Relaxed structures from a DFT study of the ligand transfer Cl* + HCOOH → HCOO* + HCl, which hands HCOO to a top Zn atom (originally bonded to 4 Cl) on δ-ZnCl2(100)

They can include metastable forms and reference structures, such as a clean host or a free molecule. Learned potentials proposed many of the starting structures, and made any amorphous part.

A slab (48 Cl and 24 Zn atoms), relaxed in r2SCAN+rVV10 with the first 25 atoms held:
72
Lattice="14.2558 0 0 6.3256 12.7756 0 0 0 25" pbc="T T F"
Cl 6.195 4.799 6
Cl 2.006 2.344 6.452
Cl 12.91 4.214 7.251
Cl 17.442 6.959 7.283
Cl 15.6 10.086 7.442
Zn 5.166 5.854 7.519
Cl 10.482 6.869 7.508
Cl 8.412 10.094 7.647
Cl 7.174 0.684 7.755
Zn 14.795 3.113 7.763
Cl 14.066 0.387 8.644
Zn 17.054 8.763 8.643
Zn 15.07 12.024 8.582
Zn 12.102 5.801 8.713
Zn 9.831 8.683 8.748
Cl 10.554 0.621 8.873
Cl 4.771 3.65 9.021
Cl 8.427 3.988 9.052
Cl 6.236 7.026 9.148
Cl 18.858 10.069 9.106
Zn 7.963 11.846 9.054
Zn 6.776 2.445 9.185
Cl 13.71 7.322 9.242
Cl 11.514 10.148 9.256
Cl 3.399 0.429 9.473
Zn 18.573 12.204 9.768
Cl 15.346 3.517 9.916
Zn 3.104 2.538 10.232
Zn 7.903 5.889 10.198
Zn 13.26 9.261 10.382
Cl 11.495 4.564 10.536
Cl 16.612 7.703 10.639
Cl 14.695 11.063 10.591
Cl 9.341 7.591 10.699
Cl 7.478 10.646 10.924
Cl 6.321 1.289 11.102
Cl 18.701 12.627 12.002
Cl 7.129 5.127 12.206
Cl 5.51 8.401 12.307
Cl 9.386 2.194 12.397
Cl 3.602 3.035 12.407
Cl 14.567 5.619 12.372
Cl 10.781 11.541 12.419
Zn 12.391 5.04 12.568
Zn 17.531 8.199 12.647
Cl 13.422 8.983 12.64
Zn 8.565 11.295 12.794
Zn 7.293 1.651 13.119
Cl 1.17 0.425 13.403
Cl 16.502 10.019 13.513
Cl 11.028 6.532 13.625
Cl 12.634 3.158 13.827
Zn 18.09 11.562 13.943
Zn 2.734 1.886 14.171
Cl 3.245 6.527 14.201
Cl 8.586 9.488 14.179
Cl 13.784 12.434 14.232
Zn 10.551 2.419 14.319
Zn 6.467 8.683 14.325
Zn 7.588 4.879 14.438
Zn 15.472 5.525 14.448
Zn 12.54 7.999 14.476
Zn 11.658 11.7 14.505
Cl 6.291 2.997 14.654
Cl 10.896 0.408 15.328
Cl 5.363 10.469 15.265
Cl 15.94 3.51 15.426
Cl 4.027 0.542 15.523
Cl 9.47 4.08 15.486
Cl 6.787 6.734 15.509
Cl 14.059 6.822 15.724
Cl 11.759 9.757 15.712

A slab (1 C, 48 Cl, 2 H, 2 O and 24 Zn atoms), relaxed in r2SCAN+rVV10 with the first 25 atoms held:
77
Lattice="14.2558 0 0 6.3256 12.7756 0 0 0 25" pbc="T T F"
Cl 6.195 4.799 6
Cl 2.006 2.344 6.452
Cl 12.91 4.214 7.251
Cl 17.442 6.959 7.283
Cl 15.6 10.086 7.442
Zn 5.166 5.854 7.519
Cl 10.482 6.869 7.508
Cl 8.412 10.094 7.647
Cl 7.174 0.684 7.755
Zn 14.795 3.113 7.763
Cl 14.066 0.387 8.644
Zn 17.054 8.763 8.643
Zn 15.07 12.024 8.582
Zn 12.102 5.801 8.713
Zn 9.831 8.683 8.748
Cl 10.554 0.621 8.873
Cl 4.771 3.65 9.021
Cl 8.427 3.988 9.052
Cl 6.236 7.026 9.148
Cl 18.858 10.069 9.106
Zn 7.963 11.846 9.054
Zn 6.776 2.445 9.185
Cl 13.71 7.322 9.242
Cl 11.514 10.148 9.256
Cl 3.399 0.429 9.473
Zn 18.571 12.203 9.758
Cl 15.343 3.514 9.915
Zn 3.102 2.537 10.231
Zn 7.901 5.888 10.195
Zn 13.25 9.259 10.391
Cl 11.493 4.539 10.514
Cl 16.612 7.699 10.632
Cl 14.697 11.059 10.59
Cl 9.349 7.57 10.695
Cl 7.586 10.655 10.957
Cl 6.291 1.266 11.077
Cl 18.695 12.616 11.993
Cl 7.103 5.094 12.192
Cl 14.548 5.643 12.346
Cl 5.503 8.423 12.284
Cl 9.39 2.188 12.353
Cl 3.583 3.059 12.405
Zn 12.383 5.04 12.541
Zn 17.529 8.198 12.637
Cl 13.404 8.972 12.639
Cl 10.857 11.665 12.767
Zn 8.645 11.341 12.852
Zn 7.291 1.65 13.054
Cl 1.125 0.438 13.363
Cl 16.497 10.019 13.506
Cl 10.993 6.498 13.594
Cl 12.638 3.148 13.786
Zn 18.112 11.538 13.924
Zn 2.632 1.943 14.146
Cl 13.832 12.403 14.142
Cl 17.482 6.541 14.2
Cl 8.569 9.478 14.182
Zn 10.564 2.414 14.27
Zn 6.467 8.671 14.303
Zn 7.587 4.857 14.414
Zn 15.429 5.577 14.431
Zn 12.465 8.003 14.451
Cl 6.316 2.937 14.65
Zn 11.711 11.855 15.01
Cl 10.908 0.408 15.302
Cl 5.343 10.441 15.275
Cl 15.834 3.563 15.407
Cl 9.465 4.047 15.461
Cl 6.757 6.699 15.477
Cl 3.838 0.729 15.641
Cl 14.016 6.854 15.702
Cl 11.653 9.645 15.761
H 8.078 0.314 16.124
O 12.394 12.248 17.037
O 8.066 0.521 17.087
C 6.965 0.054 17.62
H 6.925 0.24 18.697

A slab (1 C, 48 Cl, 2 H, 2 O and 24 Zn atoms), relaxed in r2SCAN+rVV10 with the first 25 atoms held:
77
Lattice="14.2558 0 0 6.3256 12.7756 0 0 0 25" pbc="T T F"
Cl 6.195 4.799 6
Cl 2.006 2.344 6.452
Cl 12.91 4.214 7.251
Cl 17.442 6.959 7.283
Cl 15.6 10.086 7.442
Zn 5.166 5.854 7.519
Cl 10.482 6.869 7.508
Cl 8.412 10.094 7.647
Cl 7.174 0.684 7.755
Zn 14.795 3.113 7.763
Cl 14.066 0.387 8.644
Zn 17.054 8.763 8.643
Zn 15.07 12.024 8.582
Zn 12.102 5.801 8.713
Zn 9.831 8.683 8.748
Cl 10.554 0.621 8.873
Cl 4.771 3.65 9.021
Cl 8.427 3.988 9.052
Cl 6.236 7.026 9.148
Cl 18.858 10.069 9.106
Zn 7.963 11.846 9.054
Zn 6.776 2.445 9.185
Cl 13.71 7.322 9.242
Cl 11.514 10.148 9.256
Cl 3.399 0.429 9.473
Zn 18.572 12.203 9.764
Cl 15.345 3.52 9.916
Zn 3.101 2.54 10.224
Zn 7.897 5.888 10.196
Zn 13.258 9.259 10.386
Cl 11.491 4.554 10.529
Cl 14.707 11.05 10.592
Cl 9.348 7.569 10.697
Cl 16.699 7.725 10.682
Cl 7.437 10.617 10.89
Cl 6.303 1.249 11.072
Cl 18.646 12.671 11.989
Cl 6.999 5.09 12.14
Cl 9.346 2.221 12.356
Cl 3.6 3.028 12.402
Cl 14.544 5.639 12.364
Cl 10.76 11.544 12.387
Zn 12.377 5.044 12.56
Cl 13.393 8.992 12.646
Zn 17.626 8.214 12.704
Cl 5.597 8.506 12.685
Zn 8.535 11.272 12.744
Zn 7.292 1.558 13.081
Cl 1.158 0.417 13.327
Cl 11.015 6.533 13.621
Cl 16.508 9.999 13.567
Cl 12.605 3.164 13.824
Zn 18.033 11.616 13.927
Zn 2.711 1.861 14.141
Cl 8.652 9.425 14.059
Cl 3.234 6.481 14.208
Cl 13.76 12.358 14.207
Zn 10.514 2.441 14.28
Zn 7.524 4.772 14.324
Zn 15.46 5.504 14.431
Zn 12.535 7.986 14.481
Zn 11.617 11.667 14.477
Cl 6.273 2.882 14.627
Zn 6.553 8.89 14.823
Cl 10.748 0.445 15.303
Cl 5.372 10.818 15.32
Cl 15.896 3.472 15.398
Cl 9.421 4.111 15.425
Cl 3.967 0.485 15.509
Cl 6.691 6.552 15.485
Cl 14.044 6.799 15.721
Cl 11.737 9.741 15.724
H 8.461 7.209 16.55
O 7.331 9.247 16.843
O 8.984 7.749 17.186
C 8.351 8.877 17.399
H 8.848 9.483 18.162

A slab (1 C, 48 Cl, 2 H, 2 O and 24 Zn atoms), relaxed in r2SCAN+rVV10 with the first 25 atoms held:
77
Lattice="14.2558 0 0 6.3256 12.7756 0 0 0 25" pbc="T T F"
Cl 6.195 4.799 6
Cl 2.006 2.344 6.452
Cl 12.91 4.214 7.251
Cl 17.442 6.959 7.283
Cl 15.6 10.086 7.442
Zn 5.166 5.854 7.519
Cl 10.482 6.869 7.508
Cl 8.412 10.094 7.647
Cl 7.174 0.684 7.755
Zn 14.795 3.113 7.763
Cl 14.066 0.387 8.644
Zn 17.054 8.763 8.643
Zn 15.07 12.024 8.582
Zn 12.102 5.801 8.713
Zn 9.831 8.683 8.748
Cl 10.554 0.621 8.873
Cl 4.771 3.65 9.021
Cl 8.427 3.988 9.052
Cl 6.236 7.026 9.148
Cl 18.858 10.069 9.106
Zn 7.963 11.846 9.054
Zn 6.776 2.445 9.185
Cl 13.71 7.322 9.242
Cl 11.514 10.148 9.256
Cl 3.399 0.429 9.473
Zn 18.571 12.203 9.756
Cl 15.349 3.528 9.913
Zn 3.101 2.539 10.217
Zn 7.897 5.889 10.205
Zn 13.256 9.257 10.384
Cl 11.488 4.554 10.526
Cl 14.702 11.051 10.589
Cl 9.341 7.584 10.697
Cl 16.699 7.709 10.669
Cl 7.425 10.65 10.912
Cl 6.304 1.258 11.076
Cl 18.708 12.674 11.981
Cl 7.074 5.075 12.17
Cl 9.377 2.17 12.347
Cl 3.563 2.971 12.417
Cl 14.541 5.647 12.363
Cl 10.734 11.572 12.413
Zn 12.376 5.042 12.557
Cl 5.622 8.446 12.649
Cl 13.365 9.007 12.645
Zn 17.651 8.191 12.682
Zn 8.526 11.241 12.779
Zn 7.304 1.581 13.082
Cl 16.503 9.99 13.494
Cl 1.136 0.316 13.564
Cl 11.011 6.525 13.616
Cl 12.615 3.156 13.808
Zn 17.991 11.627 13.873
Cl 8.638 9.401 14.095
Zn 2.717 1.839 14.196
Cl 3.225 6.485 14.21
Cl 13.774 12.363 14.191
Zn 10.519 2.445 14.278
Zn 7.529 4.818 14.393
Zn 15.454 5.505 14.432
Zn 12.522 7.982 14.478
Zn 11.634 11.681 14.491
Cl 6.292 2.896 14.624
Zn 6.568 8.71 14.824
Cl 10.793 0.437 15.298
Cl 19.525 10.655 15.282
Cl 15.891 3.476 15.412
Cl 9.443 4.09 15.438
Cl 4.038 0.521 15.55
Cl 6.632 6.514 15.571
Cl 14.036 6.8 15.718
Cl 11.737 9.744 15.722
H 7.161 11.372 16.242
O 7.332 9.093 16.869
O 7.812 11.3 16.972
C 7.899 10.05 17.364
H 8.567 9.948 18.225

A slab (1 C, 47 Cl, 1 H, 2 O and 24 Zn atoms), relaxed in r2SCAN+rVV10 with the first 25 atoms held:
75
Lattice="14.2558 0 0 6.3256 12.7756 0 0 0 25" pbc="T T F"
Cl 6.195 4.799 6
Cl 2.006 2.344 6.452
Cl 12.91 4.214 7.251
Cl 17.442 6.959 7.283
Cl 15.6 10.086 7.442
Zn 5.166 5.854 7.519
Cl 10.482 6.869 7.508
Cl 8.412 10.094 7.647
Cl 7.174 0.684 7.755
Zn 14.795 3.113 7.763
Cl 14.066 0.387 8.644
Zn 17.054 8.763 8.643
Zn 15.07 12.024 8.582
Zn 12.102 5.801 8.713
Zn 9.831 8.683 8.748
Cl 10.554 0.621 8.873
Cl 4.771 3.65 9.021
Cl 8.427 3.988 9.052
Cl 6.236 7.026 9.148
Cl 18.858 10.069 9.106
Zn 7.963 11.846 9.054
Zn 6.776 2.445 9.185
Cl 13.71 7.322 9.242
Cl 11.514 10.148 9.256
Cl 3.399 0.429 9.473
Zn 18.571 12.203 9.762
Cl 15.343 3.513 9.918
Zn 3.102 2.539 10.221
Zn 7.914 5.894 10.189
Cl 11.552 4.418 10.44
Zn 13.207 9.218 10.463
Cl 16.631 7.69 10.633
Cl 14.671 11.012 10.596
Cl 9.358 7.586 10.691
Cl 7.49 10.682 10.947
Cl 6.367 1.331 11.117
Cl 18.682 12.587 12.004
Cl 7.183 5.179 12.23
Cl 14.55 5.654 12.342
Cl 5.533 8.424 12.3
Cl 9.439 2.296 12.402
Cl 3.581 3.035 12.406
Zn 12.436 4.87 12.471
Cl 10.725 11.83 12.476
Zn 17.554 8.192 12.637
Cl 13.082 9.016 12.736
Zn 8.542 11.407 12.805
Zn 7.335 1.801 13.113
Cl 1.087 0.468 13.497
Cl 10.951 6.266 13.453
Cl 16.464 9.974 13.513
Cl 12.703 3.056 13.81
Zn 18.058 11.52 13.937
Cl 8.617 9.566 14.148
Zn 2.64 1.98 14.182
Cl 3.286 6.495 14.159
Zn 10.598 2.406 14.343
Zn 6.509 8.699 14.308
Cl 13.798 12.606 14.255
Zn 15.478 5.569 14.409
Zn 7.704 4.927 14.457
Zn 12.349 7.733 14.5
Cl 6.294 3.117 14.646
Zn 11.621 12.096 14.55
Cl 10.893 0.374 15.328
Cl 5.351 10.446 15.26
O 11.798 10.377 15.384
Cl 15.877 3.584 15.451
Cl 6.901 6.79 15.519
Cl 3.95 0.788 15.647
Cl 9.504 4.017 15.563
Cl 14.079 6.822 15.69
O 11.212 8.338 15.971
C 11.116 9.582 16.08
H 10.415 9.972 16.83

A slab (1 C, 47 Cl, 1 H, 2 O and 24 Zn atoms), relaxed in r2SCAN+rVV10 with the first 25 atoms held:
75
Lattice="14.2558 0 0 6.3256 12.7756 0 0 0 30" pbc="T T F"
Cl 6.195 4.799 6
Cl 2.006 2.344 6.452
Cl 12.91 4.214 7.251
Cl 17.442 6.959 7.283
Cl 15.6 10.086 7.442
Zn 5.166 5.854 7.519
Cl 10.482 6.869 7.508
Cl 8.412 10.094 7.647
Cl 7.174 0.684 7.755
Zn 14.795 3.113 7.762
Cl 14.066 0.387 8.644
Zn 17.054 8.763 8.643
Zn 15.07 12.024 8.582
Zn 12.102 5.801 8.713
Zn 9.831 8.683 8.748
Cl 10.554 0.621 8.873
Cl 4.771 3.65 9.021
Cl 8.427 3.988 9.052
Cl 6.236 7.026 9.148
Cl 18.858 10.069 9.106
Zn 7.963 11.846 9.054
Zn 6.776 2.445 9.185
Cl 13.71 7.322 9.242
Cl 11.514 10.148 9.256
Cl 3.399 0.429 9.473
Zn 18.57 12.204 9.765
Cl 15.303 3.496 9.916
Zn 3.085 2.552 10.188
Zn 7.901 5.887 10.198
Zn 13.249 9.256 10.396
Cl 11.502 4.518 10.504
Cl 16.634 7.689 10.634
Cl 14.681 11.065 10.593
Cl 9.354 7.571 10.695
Cl 7.592 10.658 10.961
Cl 6.27 1.304 11.111
Cl 18.701 12.596 12.002
Cl 7.106 5.111 12.192
Cl 3.55 3.276 12.305
Cl 5.548 8.436 12.298
Cl 9.366 2.161 12.384
Cl 14.566 5.616 12.356
Zn 12.401 4.985 12.531
Zn 17.572 8.212 12.624
Cl 13.426 8.938 12.642
Cl 10.89 11.53 12.658
Zn 8.649 11.387 12.836
Zn 7.28 1.573 13.123
Cl 1.158 0.517 13.279
Cl 16.505 10.009 13.49
Cl 11.019 6.46 13.574
Cl 12.636 3.108 13.783
Zn 18.09 11.546 13.95
Zn 2.55 2.17 13.989
Cl 3.268 6.55 14.195
Cl 13.886 12.386 14.245
Zn 10.549 2.384 14.294
Zn 6.492 8.699 14.327
Cl 8.57 9.603 14.27
Zn 7.604 4.849 14.409
Zn 15.472 5.614 14.427
Zn 12.533 7.897 14.447
Cl 6.296 2.964 14.64
Zn 11.822 11.562 14.757
O 3.846 1.036 14.851
Cl 10.932 0.402 15.341
Cl 5.323 10.435 15.298
Cl 15.832 3.603 15.446
Cl 9.479 4.051 15.464
Cl 6.814 6.722 15.471
Cl 14.057 6.794 15.746
Cl 11.81 9.526 15.807
C 4.111 0.731 16.045
O 11.168 12.535 16.336
H 3.696 1.327 16.869

A slab (1 C, 47 Cl, 1 H, 2 O and 24 Zn atoms), relaxed in r2SCAN+rVV10 with the first 25 atoms held:
75
Lattice="14.2558 0 0 6.3256 12.7756 0 0 0 30" pbc="T T F"
Cl 6.195 4.799 6
Cl 2.006 2.344 6.452
Cl 12.91 4.214 7.251
Cl 17.442 6.959 7.283
Cl 15.6 10.086 7.442
Zn 5.166 5.854 7.519
Cl 10.482 6.869 7.508
Cl 8.412 10.094 7.647
Cl 7.174 0.684 7.755
Zn 14.795 3.113 7.762
Cl 14.066 0.387 8.644
Zn 17.054 8.763 8.643
Zn 15.07 12.024 8.582
Zn 12.102 5.801 8.713
Zn 9.831 8.683 8.748
Cl 10.554 0.621 8.873
Cl 4.771 3.65 9.021
Cl 8.427 3.988 9.052
Cl 6.236 7.026 9.148
Cl 18.858 10.069 9.106
Zn 7.963 11.846 9.054
Zn 6.776 2.445 9.185
Cl 13.71 7.322 9.242
Cl 11.514 10.148 9.256
Cl 3.399 0.429 9.473
Zn 18.577 12.208 9.773
Cl 15.356 3.523 9.916
Zn 7.9 5.889 10.199
Zn 3.111 2.535 10.269
Zn 13.251 9.257 10.384
Cl 11.453 4.564 10.51
Cl 16.64 7.675 10.621
Cl 14.687 11.062 10.59
Cl 9.324 7.597 10.704
Cl 7.506 10.748 10.999
Cl 6.263 1.283 11.093
Cl 18.81 12.621 12.001
Cl 7.115 5.056 12.18
Cl 9.406 2.127 12.314
Cl 14.51 5.711 12.329
Cl 5.592 8.37 12.272
Cl 10.858 11.334 12.298
Cl 3.515 3.027 12.476
Zn 12.373 5.021 12.53
Zn 17.615 8.179 12.599
Cl 13.422 8.982 12.647
Zn 8.674 11.34 12.865
Zn 7.334 1.554 13.062
Cl 16.577 10.007 13.432
Cl 11.022 6.493 13.631
Cl 1.275 0.361 13.725
Cl 12.629 3.094 13.685
Zn 18.174 11.529 13.914
Cl 3.273 6.507 14.148
Cl 13.963 12.333 14.137
Zn 10.574 2.344 14.236
Cl 8.636 9.472 14.2
Zn 6.534 8.638 14.301
Zn 11.904 11.43 14.303
Zn 2.585 2.128 14.366
Zn 7.604 4.799 14.397
Zn 15.429 5.687 14.397
Zn 12.529 7.949 14.464
Cl 6.34 2.876 14.622
O 4.401 0.075 14.924
Cl 10.969 0.374 15.299
Cl 5.38 10.386 15.265
Cl 15.529 3.699 15.419
Cl 9.498 4.001 15.417
Cl 6.816 6.662 15.464
Cl 14.127 6.994 15.745
Cl 11.791 9.684 15.735
C 4.292 0.764 15.972
O 3.559 1.775 16.03
H 4.849 0.482 16.876

A slab (1 C, 47 Cl, 1 H, 2 O and 24 Zn atoms), relaxed in r2SCAN+rVV10 with the first 25 atoms held:
75
Lattice="14.2558 0 0 6.3256 12.7756 0 0 0 30" pbc="T T F"
Cl 6.195 4.799 6
Cl 2.006 2.344 6.452
Cl 12.91 4.214 7.251
Cl 17.442 6.959 7.283
Cl 15.6 10.086 7.442
Zn 5.166 5.854 7.519
Cl 10.482 6.869 7.508
Cl 8.412 10.094 7.647
Cl 7.174 0.684 7.755
Zn 14.795 3.113 7.762
Cl 14.066 0.387 8.644
Zn 17.054 8.763 8.643
Zn 15.07 12.024 8.582
Zn 12.102 5.801 8.713
Zn 9.831 8.683 8.748
Cl 10.554 0.621 8.873
Cl 4.771 3.65 9.021
Cl 8.427 3.988 9.052
Cl 6.236 7.026 9.148
Cl 18.858 10.069 9.106
Zn 7.963 11.846 9.054
Zn 6.776 2.445 9.185
Cl 13.71 7.322 9.242
Cl 11.514 10.148 9.256
Cl 3.399 0.429 9.473
Zn 18.572 12.203 9.756
Cl 15.352 3.509 9.917
Zn 3.111 2.536 10.246
Zn 7.905 5.89 10.192
Zn 13.238 9.246 10.424
Cl 11.527 4.482 10.479
Cl 16.58 7.739 10.646
Cl 14.675 11.053 10.594
Cl 9.362 7.569 10.689
Cl 7.544 10.627 10.922
Cl 6.326 1.287 11.087
Cl 18.715 12.625 11.99
Cl 7.139 5.149 12.217
Cl 14.578 5.644 12.345
Cl 5.432 8.452 12.297
Cl 9.434 2.26 12.366
Cl 3.604 3.018 12.424
Zn 12.428 4.986 12.492
Zn 17.456 8.247 12.669
Cl 13.344 8.99 12.698
Cl 10.866 11.552 12.673
Zn 8.619 11.311 12.793
Zn 7.313 1.806 13.041
Cl 1.172 0.433 13.327
Cl 10.979 6.413 13.5
Cl 16.45 10.096 13.525
Cl 12.696 3.145 13.801
Zn 18.115 11.568 13.926
O 7.239 0.112 13.989
Cl 8.515 9.463 14.118
Zn 2.716 1.865 14.193
Cl 17.437 6.6 14.241
Zn 10.6 2.475 14.287
Zn 6.405 8.684 14.311
Zn 15.439 5.515 14.441
Zn 7.596 4.923 14.458
Zn 12.423 7.88 14.462
Cl 6.284 3.048 14.661
Zn 11.503 11.51 14.869
C 13.811 12.704 15.219
Cl 10.973 0.463 15.309
Cl 5.32 10.462 15.292
Cl 15.931 3.52 15.421
Cl 9.471 4.069 15.497
Cl 6.745 6.751 15.517
Cl 3.875 0.546 15.645
H 8.346 0.422 15.687
Cl 13.963 6.731 15.707
Cl 11.394 9.38 15.79
O 13.105 11.959 15.927

A slab (1 C, 47 Cl, 1 H, 2 O and 24 Zn atoms), relaxed in r2SCAN+rVV10 with the first 25 atoms held:
75
Lattice="14.2558 0 0 6.3256 12.7756 0 0 0 30" pbc="T T F"
Cl 6.195 4.799 6
Cl 2.006 2.344 6.452
Cl 12.91 4.214 7.251
Cl 17.442 6.959 7.283
Cl 15.6 10.086 7.442
Zn 5.166 5.854 7.519
Cl 10.482 6.869 7.508
Cl 8.412 10.094 7.647
Cl 7.174 0.684 7.755
Zn 14.795 3.113 7.762
Cl 14.066 0.387 8.644
Zn 17.054 8.763 8.643
Zn 15.07 12.024 8.582
Zn 12.102 5.801 8.713
Zn 9.831 8.683 8.748
Cl 10.554 0.621 8.873
Cl 4.771 3.65 9.021
Cl 8.427 3.988 9.052
Cl 6.236 7.026 9.148
Cl 18.858 10.069 9.106
Zn 7.963 11.846 9.054
Zn 6.776 2.445 9.185
Cl 13.71 7.322 9.242
Cl 11.514 10.148 9.256
Cl 3.399 0.429 9.473
Zn 18.57 12.205 9.768
Cl 15.344 3.511 9.914
Zn 3.109 2.539 10.238
Zn 7.924 5.901 10.172
Zn 13.258 9.263 10.38
Cl 11.482 4.605 10.56
Cl 16.594 7.69 10.619
Cl 14.68 11.079 10.591
Cl 9.348 7.602 10.706
Cl 7.492 10.662 10.944
Cl 6.288 1.302 11.115
Cl 18.758 12.591 12.011
Cl 7.131 5.175 12.175
Cl 5.469 8.423 12.188
Cl 9.351 2.118 12.412
Cl 3.575 3.086 12.406
Cl 14.604 5.611 12.384
Cl 10.754 11.369 12.53
Zn 12.417 5.066 12.583
Zn 17.494 8.212 12.62
Cl 13.476 8.936 12.617
Zn 8.535 11.312 12.843
Zn 7.246 1.58 13.168
Cl 1.194 0.458 13.481
Cl 16.477 10.036 13.481
Cl 11.105 6.583 13.67
Cl 12.656 3.133 13.759
Zn 18.079 11.553 13.939
O 8.085 9.723 14.039
Zn 2.761 1.939 14.207
Cl 3.309 6.55 14.177
Zn 6.393 8.651 14.186
Zn 10.586 2.383 14.277
Cl 13.615 12.398 14.284
Zn 7.737 4.888 14.355
Zn 15.541 5.524 14.443
Zn 12.683 8.005 14.518
Cl 6.378 3.09 14.644
Zn 11.403 11.667 14.718
C 8.686 9.955 15.174
Cl 10.926 0.397 15.335
Cl 5.271 10.347 15.277
Cl 9.586 4.101 15.442
Cl 7.024 6.832 15.401
O 9.373 10.947 15.352
Cl 15.936 3.542 15.463
Cl 4.212 0.877 15.579
Cl 14.171 6.805 15.758
Cl 12.056 9.714 15.851
H 8.534 9.206 15.964
